Relaxed structures: P63/mmc Er(0001) on Fm-3m PbSe(100)

5 cells of Er(0001) on 3 of PbSe(100), with [1-100] along [001]; the film is strained by +3.3% and −0.6% in the plane and −1.0% along its normal. The learned potential PET-MAD placed the film on the substrate, for up to three pairs of terminations. DFT then relaxed up to 6 Å on each side of the interface, with the rest of the substrate held and the rest of the film rigid, and the same atoms of each slab alone.

The interface (Er25Pb24Se24), relaxed in r2SCAN+rVV10:
73
Lattice="4.3452 4.3452 0 -8.6904 4.3452 0 0 0 50.4" pbc="T T F"
Pb -2.178 2.171 7.347
Pb 2.167 2.171 7.347
Se -4.348 4.338 7.327
Se -0.003 4.338 7.327
Pb -2.178 6.516 7.347
Se -4.348 8.683 7.327
Se -2.177 2.169 10.232
Se 2.168 2.169 10.232
Pb -4.349 4.345 10.225
Pb -0.004 4.345 10.225
Pb 4.342 4.345 10.225
Se -2.177 6.514 10.232
Se 0 0 13.434
Pb -2.173 2.173 13.434
Pb 2.173 2.173 13.434
Se -4.345 4.345 13.434
Se 0 4.345 13.434
Pb -2.173 6.518 13.434
Pb 0 0 16.506
Se -2.173 2.173 16.506
Se 2.173 2.173 16.506
Pb -4.345 4.345 16.506
Pb 0 4.345 16.506
Se -2.173 6.518 16.506
Se 0 0 19.579
Pb -2.173 2.173 19.579
Pb 2.173 2.173 19.579
Se -4.345 4.345 19.579
Se 0 4.345 19.579
Pb -2.173 6.518 19.579
Pb 0 0 22.651
Se -2.173 2.173 22.651
Se 2.173 2.173 22.651
Pb -4.345 4.345 22.651
Pb 0 4.345 22.651
Se -2.173 6.518 22.651
Pb -2.214 2.169 25.624
Pb 2.136 2.176 25.625
Pb -2.18 6.543 25.632
Se -4.418 4.339 25.659
Se -0.064 4.341 25.674
Se 4.269 4.341 25.661
Pb -1.174 2.212 28.843
Pb -5.488 6.513 28.822
Pb -1.211 6.548 28.939
Se 1.259 4.358 29.588
Se -7.601 4.514 29.565
Se -3.413 4.209 29.657
Er -3.175 1.979 31.641
Er -5.665 4.509 31.638
Er 0.442 2.683 31.702
Er 3.715 3.752 31.683
Er -2.238 5.408 31.902
Er -1.14 1.326 34.472
Er -3.744 3.91 34.536
Er -0.211 4.767 34.476
Er -6.32 6.518 34.478
Er -2.886 7.452 34.471
Er -3.131 1.928 37.207
Er 0.345 2.797 37.207
Er -5.738 4.535 37.207
Er -2.262 5.404 37.207
Er -4.869 8.011 37.207
Er -1.134 1.312 40.068
Er -3.741 3.919 40.068
Er -0.265 4.788 40.068
Er -6.348 6.526 40.068
Er -2.872 7.395 40.068
Er -3.125 1.919 42.81
Er 0.351 2.788 42.81
Er -5.732 4.526 42.81
Er -2.256 5.395 42.81
Er -4.863 8.002 42.81

The strained slab of P63/mmc Er(0001) alone (Er25), relaxed in r2SCAN+rVV10:
25
Lattice="4.3452 4.3452 0 -8.6904 4.3452 0 0 0 25.6" pbc="T T F"
Er -3.159 1.929 7.371
Er 0.316 2.798 7.365
Er -5.766 4.536 7.368
Er -2.29 5.405 7.369
Er -4.897 8.014 7.372
Er -1.168 1.303 10.052
Er -3.775 3.91 10.051
Er -0.298 4.778 10.051
Er -6.382 6.517 10.05
Er -2.905 7.386 10.052
Er -3.165 1.913 12.809
Er 0.312 2.782 12.809
Er -5.772 4.52 12.809
Er -2.296 5.389 12.809
Er -4.903 7.996 12.809
Er -1.167 1.297 15.671
Er -3.774 3.904 15.671
Er -0.298 4.773 15.671
Er -6.381 6.511 15.671
Er -2.905 7.38 15.671
Er -3.158 1.904 18.413
Er 0.318 2.773 18.413
Er -5.766 4.511 18.413
Er -2.289 5.38 18.413
Er -4.897 7.987 18.413
